Relaxed point defects in Ca4P2O9 (P21)

Each is one defect in a periodic cell, named by the atoms that it adds and removes. Nearby atoms may have rearranged, and its site needn't be the most stable one. Unless it was free, the lattice is the bulk crystal's, which may come from another functional.

Cl in place of one O atom (Ca32ClO71P16, charge +1), loosely relaxed in r2SCAN:
120
Lattice="6.8549 0 9.4341 7.1427 0 -9.4276 0 11.9442 0" pbc="T T T"
Ca 6.886 3.252 -8.396
O 8.231 1.354 -7.898
O 7.643 6.556 -6.896
O 6.769 9.564 -6.602
Ca 8.945 8.718 -6.525
P 8.748 5.632 -6.407
Ca 7.118 0.071 -6.042
O 6.422 2.36 -5.908
P 5.054 3.079 -5.881
O 8.524 5.077 -4.991
Ca 8.656 2.744 -4.929
O 5.451 6.706 -4.817
O 9.899 9.725 -4.653
O 8.646 0.618 -4.601
O 4.798 3.765 -4.55
Ca 5.571 8.821 -4.523
O 5.511 11.267 -4.521
O 7.933 8.31 -3.982
Ca 10.643 5.717 -3.863
Ca 3.645 5.783 -3.935
Ca 6.951 5.91 -3.484
P 9.228 8.981 -3.487
O 3.182 8.02 -3.295
O 11.095 0.53 -3.036
O 10.254 7.924 -3.023
P 5.421 11.577 -3.019
O 7.343 3.508 -2.776
O 4.123 0.375 -2.711
O 2.742 2.934 -2.744
O 9.743 3.017 -2.713
O 6.52 0.534 -2.481
Ca 8.85 0.404 -2.393
Ca 1.85 0.476 -2.399
Ca 5.138 2.744 -2.377
Ca 12.136 2.759 -2.373
O 2.088 10.045 -2.379
O 8.957 9.941 -2.315
O 5.46 10.196 -2.301
O 1.932 5.301 -2.172
O 12.126 10.313 -2.195
P 1.657 3.774 -2.07
O 8.891 5.355 -2.134
P 8.641 3.827 -2.019
O 5.034 5.127 -2.046
O 12.037 5.12 -1.995
O 5.959 7.352 -1.541
O 12.903 7.358 -1.466
Ca 3.967 8.724 -1.223
P 5.376 6.06 -0.877
Ca 10.746 8.651 -0.852
Ca 7.259 9.272 -0.85
P 12.381 6.049 -0.823
O 1.617 3.465 -0.554
O 8.593 3.502 -0.52
Ca 5.21 0.129 -0.142
Ca 12.264 0.133 -0.112
O 5.126 2.314 -0.143
O 12.14 2.312 -0.138
O 4.118 6.461 -0.079
O 7.559 11.486 -0.064
O 9.891 0.434 -0.03
O 11.143 6.383 0.039
O 0.578 11.396 -0.044
O 2.882 0.403 0.075
O 13.466 5.445 0.078
O 6.411 5.46 0.072
Ca 1.802 5.808 0.075
Ca 8.733 6.046 0.125
O 8.855 8.239 0.213
Cl 1.838 8.404 0.299
O 5.311 9.578 0.444
O 12.458 9.483 0.518
P 8.664 0.1 0.842
P 1.634 0.037 0.899
Ca 3.237 2.672 1.002
Ca 10.245 2.751 0.989
Ca 6.742 3.268 1.024
O 8.176 1.398 1.536
O 1.741 4.429 2.043
P 5.295 9.823 1.967
P 12.345 9.822 2.01
O 8.994 11.07 1.98
O 8.689 4.352 2.138
O 1.941 11.063 2.095
O 5.01 11.338 2.138
O 12.046 11.34 2.102
O 4.926 4.09 2.373
O 11.918 4.08 2.367
Ca 12.136 6.438 2.407
Ca 5.136 6.468 2.424
Ca 8.836 8.694 2.425
O 7.502 6.532 2.48
O 4.257 8.919 2.638
O 6.641 9.536 2.64
O 11.255 8.969 2.668
P 8.59 5.619 3.027
O 9.887 6.428 2.992
O 2.885 6.47 3.064
O 3.696 2.132 3.277
O 10.748 2.085 3.261
Ca 7.036 11.893 3.396
O 6.239 2.299 3.491
P 4.906 3.08 3.55
Ca 10.308 11.736 3.829
Ca 3.375 11.829 3.891
Ca 8.504 2.767 4.381
O 8.364 5.151 4.476
O 9.168 9.727 4.533
O 5.274 6.684 4.633
O 8.534 0.669 4.822
O 4.692 3.756 4.893
Ca 5.137 8.792 4.981
O 5.503 11.162 4.954
O 7.51 8.372 5.919
P 8.901 9.047 5.863
Ca 6.8 5.987 5.997
P 5.205 11.604 6.391
O 7.202 3.475 6.637
O 6.312 0.475 7.049
Ca 6.914 9.393 8.162

Cl in place of one O atom (Ca32ClO71P16, charge -1), loosely relaxed in r2SCAN:
120
Lattice="6.8549 0 9.4341 7.1427 0 -9.4276 0 11.9442 0" pbc="T T T"
Ca 6.91 3.253 -8.269
O 8.199 1.334 -7.864
O 8.83 4.19 -7.056
O 7.631 6.433 -6.807
O 6.821 9.469 -6.677
P 8.872 5.618 -6.458
Ca 7.131 0.027 -5.926
P 4.502 2.798 -5.922
O 5.465 1.635 -5.714
Ca 9.273 2.877 -4.869
O 9.059 5.514 -4.95
O 9.552 9.672 -4.887
O 5.344 6.634 -4.822
O 8.762 0.76 -4.656
O 4.02 3.514 -4.658
Ca 5.199 8.743 -4.53
Cl 6.868 3.664 -4.406
O 5.681 11.011 -4.373
Ca 3.725 5.681 -3.709
Ca 7.134 6.172 -3.593
O 7.764 8.417 -3.594
Ca 10.735 5.761 -3.526
P 9.155 9.068 -3.548
O 4.108 0.472 -3.055
O 3.231 7.993 -3.137
O 10.263 8.046 -3.146
P 5.389 11.589 -2.983
O 11.126 0.51 -2.911
O 6.473 0.585 -2.452
Ca 1.887 0.497 -2.397
Ca 8.839 0.533 -2.424
Ca 5.165 2.711 -2.431
Ca 12.23 2.704 -2.363
O 2.753 2.879 -2.363
O 9.624 2.957 -2.436
O 2.116 10.076 -2.392
O 9.125 10.111 -2.408
O 12.298 10.32 -2.157
O 1.981 5.321 -2.079
O 8.736 5.31 -2.127
O 5.218 5.042 -2.013
O 5.241 10.408 -1.994
P 1.649 3.818 -1.9
O 12.212 5.043 -1.903
P 8.453 3.779 -1.721
O 5.967 7.349 -1.628
Ca 7.254 9.238 -1.106
Ca 10.736 8.82 -0.953
P 5.427 6.088 -0.907
Ca 3.795 8.742 -0.939
P 12.471 6.065 -0.784
O 1.453 3.629 -0.388
O 12.32 2.226 -0.172
O 5.107 2.333 -0.184
O 8.87 3.873 -0.183
O 4.107 6.458 -0.214
O 11.154 6.595 -0.208
O 7.656 11.29 -0.186
Ca 12.307 0.047 -0.104
Ca 5.387 0.167 -0.062
O 0.609 11.428 -0.083
O 9.852 0.493 0.021
O 2.893 0.476 0.062
Ca 1.758 6.169 0.118
Ca 8.81 6.186 0.135
O 1.876 8.351 0.144
O 8.867 8.385 0.132
O 6.412 5.615 0.171
O 13.315 5.471 0.345
O 12.482 9.475 0.465
O 5.528 9.376 0.557
P 8.584 0.059 0.799
Ca 10.388 2.673 0.772
P 1.647 0.074 0.876
Ca 3.235 2.735 0.93
Ca 6.781 3.345 0.881
O 7.786 1.269 1.328
P 12.383 9.724 1.98
P 5.414 9.764 2.031
O 1.988 11.054 2.02
O 8.96 11.149 2.02
O 12.035 11.224 2.134
O 5.072 11.276 2.099
O 2.882 6.391 2.313
O 11.867 3.795 2.435
O 5.008 4.034 2.418
O 9.824 6.202 2.426
Ca 12.128 6.25 2.438
Ca 5.184 6.396 2.417
Ca 1.876 8.705 2.374
Ca 8.871 8.779 2.358
O 8.141 4.321 2.484
O 7.487 6.77 2.633
O 11.308 8.801 2.576
O 4.334 8.897 2.7
O 10.086 2.116 2.922
O 6.694 9.571 2.854
P 8.503 5.697 3.029
O 3.842 1.974 3.114
Ca 7.044 0.043 3.429
P 4.932 2.996 3.554
O 6.266 2.29 3.744
Ca 3.359 11.706 3.823
Ca 10.399 11.888 3.902
Ca 8.452 2.895 4.48
O 8.604 5.528 4.556
O 9.5 9.66 4.573
O 5.261 6.605 4.692
O 8.535 0.712 4.852
O 4.427 3.61 4.877
Ca 5.303 8.762 4.944
O 5.43 11.162 4.947
O 7.61 8.418 5.799
P 9.014 9.047 5.889
Ca 6.942 6.067 6.019
P 5.252 11.606 6.408
O 7.273 3.539 6.653
O 6.374 0.534 6.953
O 6.1 7.225 7.971
Ca 7.151 9.29 8.377

Cl in place of one O atom (Ca32ClO71P16, atomic moments summing to 0.4 μB), relaxed in r2SCAN:
120
Lattice="6.8549 0 9.4341 7.1427 0 -9.4276 0 11.9442 0" pbc="T T T"
Ca 6.857 3.261 -8.391
O 8.129 1.312 -7.887
O 7.604 6.578 -6.777
O 6.758 9.573 -6.576
Ca 8.944 8.708 -6.539
P 8.715 5.621 -6.384
Ca 7.094 0.083 -6.01
O 6.381 2.363 -5.859
P 5.005 3.059 -5.867
Ca 8.653 2.773 -4.994
O 8.614 5.132 -4.924
O 5.441 6.705 -4.812
O 9.922 9.733 -4.677
O 8.658 0.646 -4.623
O 4.688 3.728 -4.539
Ca 5.575 8.821 -4.511
O 5.424 11.297 -4.517
O 7.952 8.333 -3.999
Ca 3.644 5.789 -3.924
Ca 10.678 5.695 -3.823
Ca 7.001 5.977 -3.492
P 9.251 8.996 -3.509
O 3.188 8.039 -3.317
O 11.099 0.523 -3.055
O 10.27 7.927 -3.048
P 5.43 11.574 -3.003
O 7.331 3.538 -2.794
O 2.701 2.829 -2.693
O 9.727 2.995 -2.718
O 4.144 0.312 -2.547
O 6.546 0.544 -2.541
Ca 8.858 0.437 -2.416
Ca 1.852 0.458 -2.371
Ca 12.147 2.742 -2.368
O 2.061 10.027 -2.385
Ca 5.113 2.79 -2.323
O 8.995 9.955 -2.332
O 5.542 10.168 -2.342
O 1.934 5.213 -2.175
O 12.132 10.333 -2.154
P 1.597 3.698 -2.08
O 5.087 5.204 -2.086
O 8.916 5.346 -2.124
P 8.632 3.822 -2.032
O 12.084 5.094 -1.964
O 6.113 7.38 -1.602
O 12.875 7.358 -1.47
Ca 3.986 8.778 -1.244
P 5.438 6.14 -0.921
Ca 10.761 8.648 -0.87
Ca 7.292 9.303 -0.871
P 12.4 6.047 -0.795
O 1.398 3.332 -0.603
O 8.571 3.486 -0.535
O 4.211 6.692 -0.18
Ca 5.168 0.12 -0.129
Ca 12.274 0.14 -0.113
O 5.194 2.267 -0.129
O 12.102 2.313 -0.139
O 7.539 11.51 -0.082
O 9.88 0.429 -0.033
O 11.137 6.371 0.039
O 0.57 11.353 -0.048
O 2.838 0.42 0.085
O 6.414 5.502 0.071
O 13.476 5.484 0.134
Ca 2.047 5.667 0.088
Ca 8.735 6.051 0.114
O 8.874 8.246 0.207
Cl 1.839 8.324 0.285
O 5.344 9.585 0.439
O 12.452 9.443 0.549
P 8.645 0.104 0.83
P 1.6 0.033 0.908
Ca 10.222 2.75 0.984
Ca 3.264 2.761 0.954
Ca 6.751 3.278 1.009
O 8.176 1.396 1.546
P 5.295 9.804 1.965
P 12.34 9.826 2.027
O 8.962 11.053 1.956
O 8.696 4.372 2.111
O 1.931 11.055 2.098
O 12.051 11.348 2.087
O 1.576 4.354 2.154
O 5.008 11.317 2.153
O 5.045 4.06 2.442
O 11.879 4.07 2.389
Ca 5.129 6.398 2.373
Ca 12.143 6.417 2.406
Ca 8.831 8.683 2.415
O 7.507 6.547 2.477
O 4.253 8.887 2.606
O 11.234 9.014 2.712
O 6.627 9.509 2.665
O 2.873 6.415 2.908
P 8.597 5.628 3.013
O 9.892 6.442 2.981
O 10.723 2.05 3.234
O 3.697 2.148 3.277
Ca 7.039 11.875 3.419
O 6.235 2.212 3.59
P 4.932 3.042 3.597
Ca 10.286 11.708 3.78
Ca 3.379 11.845 3.881
Ca 8.498 2.749 4.421
O 8.377 5.149 4.457
O 9.103 9.724 4.522
O 5.276 6.649 4.611
O 8.56 0.642 4.834
O 4.689 3.729 4.931
Ca 5.166 8.762 4.939
O 5.519 11.129 4.975
O 7.504 8.329 5.925
P 8.878 9.035 5.853
Ca 6.806 5.941 5.995
P 5.211 11.6 6.399
O 7.193 3.462 6.508
O 6.31 0.493 7.045
Ca 6.901 9.363 8.177

Cl in place of one O atom (Ca32ClO71P16, charge +1), relaxed in HSE06:
120
Lattice="6.8549 0 9.4341 7.1427 0 -9.4276 0 11.9442 0" pbc="T T T"
Ca 6.875 3.275 -8.424
O 7.658 6.526 -6.94
O 6.798 9.538 -6.738
P 8.756 5.626 -6.405
Ca 7.17 11.883 -5.97
O 6.417 2.304 -5.907
P 5.061 3.027 -5.861
Ca 8.793 2.729 -5.363
O 8.544 5.134 -4.963
O 9.337 9.736 -4.885
O 5.41 6.681 -4.817
O 8.729 0.721 -4.651
O 4.772 3.671 -4.516
Ca 5.239 8.784 -4.457
O 5.563 11.136 -4.462
Ca 10.699 5.794 -3.949
Ca 3.678 5.729 -3.84
O 7.698 8.349 -3.553
P 9.072 9.042 -3.564
Ca 6.994 6.161 -3.481
O 10.219 8.041 -3.274
O 3.225 7.97 -3.149
Cl 7.292 3.294 -2.967
P 5.358 11.547 -2.997
O 4.072 0.425 -2.911
O 11.103 0.447 -2.829
O 2.611 2.961 -2.734
O 9.925 3.063 -2.581
Ca 8.842 0.405 -2.457
O 6.458 0.481 -2.436
Ca 12.211 2.736 -2.36
O 2.044 9.997 -2.354
O 9.069 10.032 -2.374
Ca 4.798 2.646 -2.311
O 5.248 10.257 -2.159
O 12.35 10.278 -2.204
O 1.936 5.346 -2.111
O 8.944 5.406 -2.126
P 1.583 3.846 -2.023
O 5.024 5.056 -1.999
O 11.985 5.143 -2.017
P 8.93 3.918 -1.891
O 5.893 7.302 -1.517
Ca 10.733 8.71 -0.999
Ca 7.232 9.242 -1.02
P 12.34 6.074 -0.854
Ca 3.751 8.66 -0.937
P 5.366 6.01 -0.848
O 1.549 3.485 -0.538
O 8.692 3.603 -0.446
Ca 5.265 0.094 -0.105
Ca 12.22 0.11 -0.131
O 5.134 2.289 -0.144
O 12.145 2.296 -0.124
O 7.568 11.417 -0.064
O 0.562 11.515 -0.054
O 9.862 0.446 0.002
O 2.881 0.471 -0.013
O 4.135 6.362 0.006
O 11.106 6.445 -0.015
O 6.452 5.425 0.054
O 13.393 5.461 0.072
Ca 1.721 6.082 0.117
Ca 8.734 6.157 0.214
O 1.851 8.257 0.162
O 8.843 8.306 0.153
O 5.418 9.44 0.538
O 12.358 9.554 0.477
P 8.631 0.083 0.844
P 1.658 0.126 0.852
Ca 3.254 2.747 0.942
Ca 10.281 2.693 1.042
Ca 6.742 3.272 1.023
O 8.092 1.383 1.49
O 1.181 1.421 1.565
P 5.358 9.798 2.026
P 12.335 9.832 1.985
O 1.996 11.092 1.981
O 8.971 11.101 2.017
O 1.714 4.362 2.129
O 5.086 11.32 2.105
O 12.053 11.346 2.139
O 8.664 4.286 2.219
O 4.935 4.065 2.355
O 11.927 4.056 2.416
Ca 5.154 6.429 2.413
Ca 12.142 6.419 2.408
Ca 1.85 8.728 2.378
Ca 8.862 8.747 2.386
O 7.498 6.49 2.47
O 4.264 8.988 2.721
O 11.271 8.963 2.656
O 9.879 6.423 2.829
O 6.653 9.521 2.795
P 8.608 5.605 3.02
O 2.9 6.438 2.979
O 3.784 2.034 3.146
O 10.752 2.05 3.256
Ca 7.002 0.021 3.415
O 6.272 2.345 3.54
P 4.906 3.045 3.517
Ca 3.348 11.707 3.825
Ca 10.329 11.754 3.875
Ca 8.513 2.79 4.405
O 8.46 5.217 4.497
O 5.338 6.676 4.609
O 9.407 9.654 4.612
O 8.527 0.679 4.796
O 4.547 3.693 4.838
O 5.396 11.2 4.937
Ca 5.354 8.786 4.987
O 7.604 8.308 5.806
P 8.971 8.989 5.911
Ca 6.855 6.022 6.003
P 5.241 11.592 6.415
O 7.135 3.634 6.652
O 6.348 0.551 6.938
Ca 8.665 0.394 6.996
O 5.761 7.36 7.925
Ca 7.096 9.266 8.472

Cl in place of one O atom (Ca32ClO71P16, atomic moments summing to 0.7 μB), relaxed in HSE06:
120
Lattice="6.8549 0 9.4341 7.1427 0 -9.4276 0 11.9442 0" pbc="T T T"
Ca 6.869 3.241 -8.29
O 8.816 4.178 -7.054
O 7.601 6.396 -6.892
O 6.803 9.489 -6.707
P 8.812 5.6 -6.445
Ca 7.176 0.058 -5.966
O 6.026 2.076 -6
P 4.76 2.912 -5.975
Ca 9.268 2.836 -4.989
O 8.894 5.448 -4.931
O 9.366 9.716 -4.907
O 5.404 6.639 -4.824
O 8.818 0.748 -4.685
O 4.296 3.534 -4.658
Ca 5.297 8.754 -4.511
O 5.654 11.087 -4.418
Cl 7.028 3.484 -3.787
Ca 3.71 5.717 -3.786
Ca 10.735 5.824 -3.691
P 9.085 9.076 -3.564
Ca 7.089 6.173 -3.531
O 7.703 8.403 -3.546
O 3.257 7.985 -3.156
O 10.222 8.071 -3.236
O 4.095 0.468 -3.032
P 5.383 11.594 -2.996
O 11.123 0.486 -2.749
Ca 8.841 0.465 -2.471
O 2.618 2.897 -2.535
O 9.679 2.98 -2.499
Ca 1.847 0.425 -2.43
O 6.46 0.576 -2.445
Ca 4.931 2.683 -2.364
O 2.092 10.024 -2.378
O 9.089 10.087 -2.398
Ca 12.184 2.728 -2.314
O 12.353 10.291 -2.204
O 1.973 5.338 -2.082
O 8.854 5.385 -2.103
O 5.248 10.379 -2.054
O 5.117 5.047 -2.005
P 1.594 3.849 -1.917
O 12.011 5.083 -1.916
P 8.66 3.884 -1.794
O 5.934 7.324 -1.584
Ca 7.249 9.222 -1.051
Ca 10.741 8.738 -0.981
P 5.407 6.051 -0.884
Ca 3.776 8.7 -0.941
P 12.378 6.069 -0.802
O 1.532 3.596 -0.407
O 8.79 3.772 -0.263
O 5.136 2.331 -0.153
Ca 5.344 0.15 -0.097
Ca 12.248 0.079 -0.117
O 12.212 2.253 -0.128
O 4.145 6.424 -0.099
O 7.593 11.326 -0.125
O 0.596 11.461 -0.134
O 2.907 0.449 -0.016
O 9.834 0.453 0.023
O 11.138 6.507 -0.012
O 6.448 5.513 0.099
Ca 1.791 6.12 0.148
O 1.856 8.296 0.129
O 8.865 8.328 0.146
O 13.403 5.483 0.16
Ca 8.788 6.157 0.234
O 12.408 9.528 0.476
O 5.483 9.325 0.588
P 1.659 0.08 0.807
P 8.582 0.054 0.822
Ca 10.291 2.65 0.897
Ca 3.241 2.705 0.956
Ca 6.766 3.326 0.999
O 7.908 1.318 1.393
O 1.138 1.356 1.504
O 1.987 11.046 1.936
P 5.392 9.769 2.044
P 12.358 9.793 1.988
O 8.929 11.115 2.026
O 5.129 11.293 2.064
O 12.068 11.303 2.142
O 8.514 4.279 2.348
Ca 1.844 8.713 2.344
O 11.776 3.99 2.358
O 4.999 4.063 2.421
Ca 12.118 6.344 2.408
O 2.858 6.392 2.441
Ca 5.154 6.42 2.407
Ca 8.858 8.746 2.377
O 7.462 6.558 2.549
O 11.277 8.922 2.631
O 9.843 6.395 2.699
O 4.266 9.012 2.755
O 6.658 9.514 2.869
O 10.437 1.991 3.043
O 3.924 1.954 3.104
P 8.564 5.636 3.053
Ca 7.002 0.073 3.444
P 4.963 3.018 3.551
O 6.341 2.391 3.698
Ca 3.349 11.649 3.738
Ca 10.337 11.756 3.885
Ca 8.619 2.833 4.471
O 8.508 5.343 4.559
O 5.29 6.65 4.646
O 9.42 9.642 4.586
O 8.542 0.684 4.814
O 4.426 3.612 4.86
O 5.342 11.224 4.939
Ca 5.366 8.787 4.973
O 7.623 8.329 5.833
P 9.003 9.002 5.903
Ca 6.89 6.039 6.03
P 5.239 11.613 6.423
O 7.152 3.636 6.743
O 6.375 0.552 6.906
O 5.811 7.313 7.904
Ca 7.115 9.259 8.409

Cl in place of one O atom (Ca32ClO71P16, charge -1), loosely relaxed in HSE06:
120
Lattice="6.8549 0 9.4341 7.1427 0 -9.4276 0 11.9442 0" pbc="T T T"
Ca 6.906 3.252 -8.294
O 8.195 1.341 -7.872
O 8.829 4.188 -7.056
O 7.635 6.426 -6.802
O 6.812 9.463 -6.685
P 8.873 5.61 -6.459
Ca 7.126 0.042 -5.908
P 4.512 2.801 -5.924
O 5.469 1.642 -5.714
O 9.067 5.499 -4.956
Ca 9.283 2.869 -4.865
O 9.546 9.672 -4.886
O 5.342 6.633 -4.818
O 8.77 0.761 -4.66
O 4.027 3.512 -4.664
Ca 5.201 8.739 -4.541
Cl 6.876 3.65 -4.382
O 5.666 11.011 -4.37
Ca 3.724 5.685 -3.711
Ca 7.139 6.17 -3.603
O 7.767 8.414 -3.6
P 9.153 9.066 -3.551
Ca 10.733 5.771 -3.538
O 3.223 7.996 -3.141
O 10.258 8.05 -3.147
O 4.114 0.473 -3.039
P 5.389 11.589 -2.979
O 11.135 0.506 -2.891
O 6.478 0.58 -2.462
Ca 1.891 0.481 -2.42
Ca 8.844 0.524 -2.439
Ca 5.162 2.712 -2.411
O 2.753 2.878 -2.358
O 9.613 2.96 -2.442
O 2.11 10.07 -2.397
O 9.121 10.108 -2.415
Ca 12.224 2.706 -2.35
O 12.305 10.32 -2.151
O 1.978 5.315 -2.081
O 8.728 5.307 -2.139
O 5.217 5.055 -2.008
O 5.242 10.415 -1.99
P 1.651 3.815 -1.898
O 12.209 5.054 -1.909
P 8.446 3.782 -1.735
O 5.967 7.359 -1.621
Ca 7.258 9.239 -1.091
Ca 10.728 8.807 -0.953
P 5.432 6.1 -0.906
Ca 3.795 8.738 -0.944
P 12.473 6.066 -0.788
O 1.464 3.632 -0.387
O 12.301 2.225 -0.169
O 5.118 2.328 -0.179
O 8.866 3.873 -0.201
O 4.118 6.47 -0.215
O 11.159 6.588 -0.212
O 7.65 11.297 -0.179
Ca 12.306 0.054 -0.092
Ca 5.388 0.17 -0.056
O 0.609 11.431 -0.079
O 9.836 0.504 0.027
O 2.885 0.484 0.066
Ca 1.774 6.178 0.116
Ca 8.82 6.18 0.12
O 1.883 8.354 0.142
O 8.869 8.378 0.131
O 6.417 5.622 0.163
O 13.314 5.47 0.337
O 12.47 9.476 0.466
O 5.516 9.382 0.558
P 8.573 0.069 0.801
Ca 10.376 2.677 0.774
P 1.641 0.084 0.875
Ca 3.25 2.727 0.929
Ca 6.786 3.352 0.878
O 7.779 1.273 1.328
P 12.378 9.723 1.979
P 5.409 9.766 2.029
O 1.981 11.066 2.015
O 8.945 11.157 2.018
O 12.037 11.22 2.134
O 5.075 11.274 2.1
O 2.879 6.384 2.316
Ca 8.86 8.779 2.342
O 11.873 3.791 2.434
O 5.022 4.024 2.427
O 9.816 6.198 2.43
Ca 5.182 6.378 2.446
Ca 1.875 8.716 2.361
O 8.137 4.323 2.486
Ca 12.13 6.233 2.457
O 7.483 6.76 2.641
O 11.303 8.809 2.575
O 4.335 8.903 2.702
O 6.689 9.568 2.844
O 10.101 2.127 2.92
P 8.501 5.693 3.032
O 3.851 1.975 3.114
Ca 7.042 0.041 3.445
P 4.939 2.987 3.557
O 6.267 2.281 3.749
Ca 3.353 11.706 3.819
Ca 10.397 11.897 3.89
Ca 8.463 2.886 4.473
O 8.604 5.518 4.555
O 9.493 9.66 4.574
O 5.265 6.615 4.702
O 8.544 0.718 4.842
O 4.434 3.603 4.872
Ca 5.315 8.764 4.932
O 5.421 11.162 4.957
O 7.611 8.417 5.793
P 9.01 9.044 5.885
Ca 6.944 6.08 6.017
P 5.254 11.603 6.417
O 7.277 3.53 6.662
O 6.378 0.528 6.95
O 6.105 7.223 7.974
Ca 7.155 9.286 8.395

Cr in place of one P atom (Ca32CrO72P15, charge -1, atomic moments summing to 1.8 μB), loosely relaxed in r2SCAN:
120
Lattice="6.8549 0 9.4341 7.1427 0 -9.4276 0 11.9442 0" pbc="T T T"
Ca 6.896 3.25 -8.405
O 7.656 6.557 -6.95
O 6.846 9.555 -6.676
P 8.739 5.636 -6.397
Ca 7.182 11.937 -6.036
O 6.407 2.321 -5.903
P 5.044 3.049 -5.884
Ca 8.66 2.778 -4.98
O 9.788 9.669 -4.999
O 8.507 5.168 -4.948
O 5.408 6.634 -4.816
O 8.662 0.663 -4.607
O 4.763 3.718 -4.55
O 5.615 11.156 -4.489
Ca 5.392 8.754 -4.398
Ca 3.639 5.744 -3.861
Ca 10.648 5.733 -3.837
O 7.5 8.305 -3.492
Cr 9.11 9.019 -3.522
Ca 6.942 6.012 -3.406
O 3.245 8.028 -3.217
O 4.098 0.496 -3.008
O 11.117 0.504 -3.011
O 10.407 7.88 -3.047
P 5.382 11.606 -3.036
O 7.333 3.516 -2.773
O 2.719 3.011 -2.728
O 9.74 3.035 -2.73
O 6.471 0.554 -2.451
Ca 8.859 0.442 -2.379
Ca 1.852 0.47 -2.418
Ca 5.133 2.739 -2.386
Ca 12.146 2.751 -2.38
O 2.079 10.053 -2.371
O 5.248 10.331 -2.173
O 1.912 5.367 -2.121
O 8.881 5.354 -2.108
O 9.125 10.133 -2.143
O 12.297 10.382 -2.098
P 1.633 3.842 -2.033
P 8.633 3.826 -2.021
O 4.99 5.088 -1.997
O 12.01 5.107 -1.975
O 5.805 7.34 -1.454
Ca 7.251 9.25 -1.059
Ca 3.754 8.69 -0.981
Ca 10.71 8.738 -0.938
P 5.313 6.019 -0.817
P 12.362 6.039 -0.805
O 1.581 3.496 -0.536
O 8.597 3.473 -0.526
Ca 5.257 0.097 -0.129
Ca 12.257 0.09 -0.123
O 5.139 2.302 -0.147
O 12.143 2.292 -0.142
O 0.584 11.447 -0.082
O 2.89 0.456 -0.034
O 9.89 0.466 -0.001
O 4.075 6.323 0.048
O 11.121 6.426 0.022
O 7.564 11.476 -0.02
O 6.414 5.433 0.074
O 13.389 5.402 0.141
Ca 1.687 6.089 0.124
Ca 8.736 6.083 0.127
O 1.862 8.279 0.14
O 8.809 8.254 0.182
O 5.41 9.583 0.417
O 12.428 9.486 0.522
P 1.666 0.094 0.83
P 8.669 0.102 0.868
Ca 10.252 2.733 0.981
Ca 3.245 2.759 0.966
Ca 6.756 3.252 1.014
O 1.138 1.387 1.505
O 8.163 1.397 1.561
P 5.383 9.794 1.938
P 12.38 9.808 2.022
O 2.018 11.097 1.987
O 9.04 11.089 2.01
O 1.687 4.368 2.141
O 5.02 11.293 2.143
O 12.072 11.329 2.132
O 8.676 4.326 2.166
O 4.938 4.06 2.362
O 11.92 4.062 2.376
Ca 5.139 6.419 2.423
Ca 12.143 6.432 2.411
Ca 1.911 8.733 2.378
Ca 8.873 8.714 2.387
O 7.494 6.518 2.474
O 4.374 8.816 2.542
O 6.719 9.568 2.64
O 11.311 8.949 2.707
O 9.882 6.434 2.913
P 8.594 5.62 3.019
O 2.891 6.441 2.991
O 3.706 2.098 3.226
O 10.736 2.064 3.235
Ca 7.033 11.889 3.408
O 6.242 2.288 3.515
P 4.898 3.049 3.539
Ca 10.354 11.75 3.892
Ca 3.369 11.79 3.896
Ca 8.505 2.779 4.399
O 8.401 5.185 4.483
O 5.294 6.649 4.619
O 9.273 9.696 4.563
O 8.53 0.676 4.805
O 4.641 3.72 4.875
Ca 4.978 8.756 4.976
O 5.497 11.121 4.97
O 7.585 8.318 5.9
P 8.946 9.028 5.894
Ca 6.816 6.039 6.017
P 5.263 11.62 6.406
O 7.184 3.564 6.644
O 6.349 0.6 6.949
O 5.846 7.3 7.989
Ca 7.102 9.244 8.398
